Relaxed structures: Fm-3m MgO(100) on Pnma Sb2Se3(101)

8 cells of MgO(100) on 1 of Sb2Se3(101), with [001] along [010]; the film is strained by −0.2% and −4.6% in the plane and +1.7% along its normal. The learned potential PET-MAD placed the film on the substrate, for up to three pairs of terminations. DFT then relaxed up to 6 Å on each side of the interface, with the rest of the substrate held and the rest of the film rigid, and the same atoms of each slab alone.

The interface (72 Mg, 72 O, 24 Sb and 36 Se atoms), relaxed in r2SCAN+rVV10:
204
Lattice="3.9915 0 0 0 16.7098 0 0 0 60.48" pbc="T T F"
Se 2.996 14.915 7.889
Se 0.998 11.791 9.147
Sb 1.002 14.415 9.547
Se 0.988 8.284 9.586
Sb 2.983 6.592 10.047
Se 0.995 4.117 11.01
Sb 2.994 11.035 10.974
Sb 2.987 1.997 11.625
Se 2.996 13.41 11.984
Se 0.995 0.184 12.349
Se 2.987 6.963 12.643
Se 1.001 10.396 13.158
Sb 0.987 5.099 13.389
Se 2.994 2.97 14.02
Sb 0.998 12.845 14.036
Sb 0.998 0.626 15
Se 2.994 15.548 15.163
Sb 2.994 9.497 15.501
Se 2.994 12.143 15.878
Se 2.994 6.311 16.072
Se 0.998 9.389 17.293
Se 0.998 3.556 17.488
Sb 0.998 6.202 17.865
Se 0.998 0.151 18.203
Sb 2.994 15.073 18.366
Sb 2.994 2.855 19.33
Se 0.998 12.729 19.346
Sb 2.994 10.597 19.961
Se 2.994 5.293 20.237
Se 0.998 8.777 20.718
Se 2.994 15.53 20.999
Se 0.998 2.304 21.48
Sb 0.998 13.71 21.756
Sb 0.998 4.742 22.387
Se 2.994 11.578 22.371
Sb 0.998 9.234 23.351
Se 2.994 7.446 23.514
Sb 2.994 1.395 23.852
Se 2.994 4.041 24.229
Se 2.994 14.918 24.423
Se 0.998 1.286 25.644
Se 0.998 12.164 25.839
Sb 0.998 14.809 26.216
Se 0.998 8.759 26.554
Sb 2.994 6.971 26.717
Sb 2.994 11.462 27.681
Se 1.001 4.372 27.888
Sb 2.997 2.328 28.577
Se 2.994 13.844 28.704
Se 1.002 0.458 29.409
Se 2.997 7.226 29.38
Se 0.998 10.811 29.599
Sb 1.001 5.43 30.253
Se 2.997 3.364 30.947
Sb 0.993 13.076 30.865
Sb 2.994 9.552 31.537
Sb 1.003 0.745 32.009
Se 2.999 15.736 32.378
Se 2.993 12.055 32.569
Se 0.998 8.456 32.902
O 3.008 1.252 35.545
Mg 3.008 15.857 35.548
Mg 1.012 1.248 35.635
O 1.012 3.33 35.57
Mg 3.008 3.336 35.613
Mg 1.012 5.417 35.642
O 3.008 5.413 35.583
Mg 1.012 9.588 35.607
O 3.008 9.58 35.619
O 1.012 11.68 35.596
Mg 3.008 11.677 35.608
Mg 1.012 13.764 35.619
O 3.008 13.776 35.592
O 1.012 15.872 35.553
O 1.013 7.475 35.683
Mg 3.008 7.5 35.672
O 1.012 1.24 37.73
Mg 3.008 1.232 37.732
Mg 1.012 3.326 37.743
O 3.008 3.32 37.737
Mg 3.008 9.597 37.744
Mg 1.012 11.68 37.734
O 3.008 11.687 37.747
O 1.012 13.778 37.738
Mg 3.008 13.775 37.726
Mg 1.012 15.857 37.718
O 3.008 15.869 37.724
O 1.012 5.399 37.76
Mg 3.008 5.412 37.753
Mg 1.012 7.506 37.768
O 3.008 7.495 37.777
O 1.012 9.595 37.761
Mg 1.012 1.234 39.875
O 3.008 1.237 39.871
O 1.012 3.32 39.877
Mg 3.008 3.323 39.878
Mg 1.012 5.412 39.883
O 3.008 5.408 39.884
O 1.012 7.5 39.89
Mg 3.008 7.506 39.886
Mg 1.012 9.598 39.878
O 3.008 9.595 39.885
O 1.012 11.688 39.879
Mg 3.008 11.685 39.873
Mg 1.012 13.772 39.871
O 3.008 13.777 39.874
O 1.012 15.863 39.87
Mg 3.008 15.858 39.868
O 1.012 1.238 42.012
Mg 3.008 1.238 42.012
Mg 1.012 3.327 42.012
O 3.008 3.327 42.012
O 1.012 5.415 42.012
Mg 3.008 5.415 42.012
Mg 1.012 7.504 42.012
O 3.008 7.504 42.012
O 1.012 9.593 42.012
Mg 3.008 9.593 42.012
Mg 1.012 11.681 42.012
O 3.008 11.681 42.012
O 1.012 13.77 42.012
Mg 3.008 13.77 42.012
Mg 1.012 15.859 42.012
O 3.008 15.859 42.012
Mg 1.012 1.238 44.139
O 3.008 1.238 44.139
O 1.012 3.327 44.139
Mg 3.008 3.327 44.139
Mg 1.012 5.415 44.139
O 3.008 5.415 44.139
O 1.012 7.504 44.139
Mg 3.008 7.504 44.139
Mg 1.012 9.593 44.139
O 3.008 9.593 44.139
O 1.012 11.681 44.139
Mg 3.008 11.681 44.139
Mg 1.012 13.77 44.139
O 3.008 13.77 44.139
O 1.012 15.859 44.139
Mg 3.008 15.859 44.139
O 1.012 1.238 46.266
Mg 3.008 1.238 46.266
Mg 1.012 3.327 46.266
O 3.008 3.327 46.266
O 1.012 5.415 46.266
Mg 3.008 5.415 46.266
Mg 1.012 7.504 46.266
O 3.008 7.504 46.266
O 1.012 9.593 46.266
Mg 3.008 9.593 46.266
Mg 1.012 11.681 46.266
O 3.008 11.681 46.266
O 1.012 13.77 46.266
Mg 3.008 13.77 46.266
Mg 1.012 15.859 46.266
O 3.008 15.859 46.266
Mg 1.012 1.236 48.397
O 3.007 1.237 48.377
O 1.012 3.325 48.377
Mg 3.008 3.325 48.397
Mg 1.012 5.414 48.397
O 3.007 5.414 48.377
O 1.012 7.503 48.377
Mg 3.008 7.503 48.397
Mg 1.012 9.591 48.397
O 3.007 9.591 48.377
O 1.012 11.68 48.377
Mg 3.008 11.68 48.397
Mg 1.012 13.769 48.397
O 3.007 13.769 48.377
O 1.012 15.858 48.377
Mg 3.008 15.857 48.397
O 1.011 1.235 50.499
Mg 3.007 1.236 50.519
Mg 1.011 3.325 50.519
O 3.006 3.324 50.499
O 1.011 5.413 50.499
Mg 3.007 5.414 50.519
Mg 1.011 7.502 50.519
O 3.006 7.502 50.499
O 1.011 9.59 50.499
Mg 3.007 9.591 50.519
Mg 1.011 11.68 50.519
O 3.006 11.679 50.499
O 1.011 13.768 50.499
Mg 3.007 13.769 50.519
Mg 1.011 15.857 50.519
O 3.006 15.857 50.499
Mg 1.011 1.234 52.638
O 3.007 1.234 52.649
O 1.011 3.323 52.649
Mg 3.007 3.323 52.638
Mg 1.011 5.412 52.638
O 3.007 5.412 52.649
O 1.011 7.501 52.649
Mg 3.007 7.501 52.638
Mg 1.011 9.589 52.638
O 3.007 9.589 52.649
O 1.011 11.678 52.649
Mg 3.007 11.678 52.638
Mg 1.011 13.767 52.638
O 3.007 13.767 52.649
O 1.011 15.855 52.649
Mg 3.007 15.855 52.638

The strained slab of Fm-3m MgO(100) alone (72 Mg and 72 O atoms), relaxed in r2SCAN+rVV10:
144
Lattice="3.9915 0 0 0 16.7098 0 0 0 30.24" pbc="T T F"
Mg 1.015 1.244 6.607
O 3.01 1.244 6.569
O 1.015 3.333 6.569
Mg 3.01 3.333 6.607
Mg 1.015 5.422 6.607
O 3.01 5.422 6.569
O 1.015 7.51 6.569
Mg 3.01 7.51 6.607
Mg 1.015 9.599 6.607
O 3.01 9.599 6.569
O 1.015 11.688 6.569
Mg 3.01 11.688 6.607
Mg 1.015 13.776 6.607
O 3.01 13.777 6.569
O 1.015 15.865 6.569
Mg 3.01 15.865 6.607
O 1.015 1.244 8.728
Mg 3.01 1.244 8.722
Mg 1.015 3.333 8.722
O 3.01 3.333 8.728
O 1.015 5.422 8.728
Mg 3.01 5.422 8.722
Mg 1.015 7.511 8.722
O 3.01 7.511 8.728
O 1.015 9.599 8.728
Mg 3.01 9.599 8.722
Mg 1.015 11.688 8.722
O 3.01 11.688 8.728
O 1.015 13.777 8.728
Mg 3.01 13.777 8.722
Mg 1.015 15.865 8.722
O 3.01 15.865 8.728
Mg 1.015 1.244 10.86
O 3.01 1.244 10.859
O 1.015 3.333 10.859
Mg 3.01 3.333 10.86
Mg 1.015 5.422 10.86
O 3.01 5.422 10.859
O 1.015 7.511 10.859
Mg 3.01 7.511 10.86
Mg 1.015 9.599 10.86
O 3.01 9.599 10.859
O 1.015 11.688 10.859
Mg 3.01 11.688 10.86
Mg 1.015 13.777 10.86
O 3.01 13.777 10.859
O 1.015 15.866 10.859
Mg 3.01 15.866 10.86
O 1.015 1.245 12.993
Mg 3.011 1.245 12.993
Mg 1.015 3.333 12.993
O 3.011 3.333 12.993
O 1.015 5.422 12.993
Mg 3.011 5.422 12.993
Mg 1.015 7.511 12.993
O 3.011 7.511 12.993
O 1.015 9.6 12.993
Mg 3.011 9.6 12.993
Mg 1.015 11.688 12.993
O 3.011 11.688 12.993
O 1.015 13.777 12.993
Mg 3.011 13.777 12.993
Mg 1.015 15.866 12.993
O 3.011 15.866 12.993
Mg 1.015 1.245 15.12
O 3.011 1.245 15.12
O 1.015 3.333 15.12
Mg 3.011 3.333 15.12
Mg 1.015 5.422 15.12
O 3.011 5.422 15.12
O 1.015 7.511 15.12
Mg 3.011 7.511 15.12
Mg 1.015 9.6 15.12
O 3.011 9.6 15.12
O 1.015 11.688 15.12
Mg 3.011 11.688 15.12
Mg 1.015 13.777 15.12
O 3.011 13.777 15.12
O 1.015 15.866 15.12
Mg 3.011 15.866 15.12
O 1.015 1.245 17.247
Mg 3.011 1.245 17.247
Mg 1.015 3.333 17.247
O 3.011 3.333 17.247
O 1.015 5.422 17.247
Mg 3.011 5.422 17.247
Mg 1.015 7.511 17.247
O 3.011 7.511 17.247
O 1.015 9.6 17.247
Mg 3.011 9.6 17.247
Mg 1.015 11.688 17.247
O 3.011 11.688 17.247
O 1.015 13.777 17.247
Mg 3.011 13.777 17.247
Mg 1.015 15.866 17.247
O 3.011 15.866 17.247
Mg 1.014 1.243 19.378
O 3.009 1.243 19.358
O 1.014 3.332 19.358
Mg 3.01 3.332 19.378
Mg 1.014 5.421 19.378
O 3.009 5.421 19.358
O 1.014 7.51 19.358
Mg 3.01 7.509 19.378
Mg 1.014 9.598 19.378
O 3.009 9.598 19.358
O 1.014 11.687 19.358
Mg 3.01 11.687 19.378
Mg 1.014 13.776 19.378
O 3.009 13.776 19.358
O 1.014 15.864 19.358
Mg 3.01 15.864 19.378
O 1.013 1.242 21.48
Mg 3.009 1.243 21.5
Mg 1.013 3.332 21.5
O 3.009 3.331 21.48
O 1.013 5.42 21.48
Mg 3.009 5.42 21.5
Mg 1.013 7.509 21.5
O 3.009 7.508 21.48
O 1.013 9.597 21.48
Mg 3.009 9.598 21.5
Mg 1.013 11.687 21.5
O 3.009 11.686 21.48
O 1.013 13.774 21.48
Mg 3.009 13.775 21.5
Mg 1.013 15.864 21.5
O 3.009 15.863 21.48
Mg 1.014 1.241 23.619
O 3.009 1.241 23.63
O 1.014 3.33 23.63
Mg 3.009 3.33 23.619
Mg 1.014 5.419 23.619
O 3.009 5.419 23.63
O 1.014 7.507 23.63
Mg 3.009 7.507 23.619
Mg 1.014 9.596 23.619
O 3.009 9.596 23.63
O 1.014 11.685 23.63
Mg 3.009 11.685 23.619
Mg 1.014 13.774 23.619
O 3.009 13.774 23.63
O 1.014 15.862 23.63
Mg 3.009 15.862 23.619
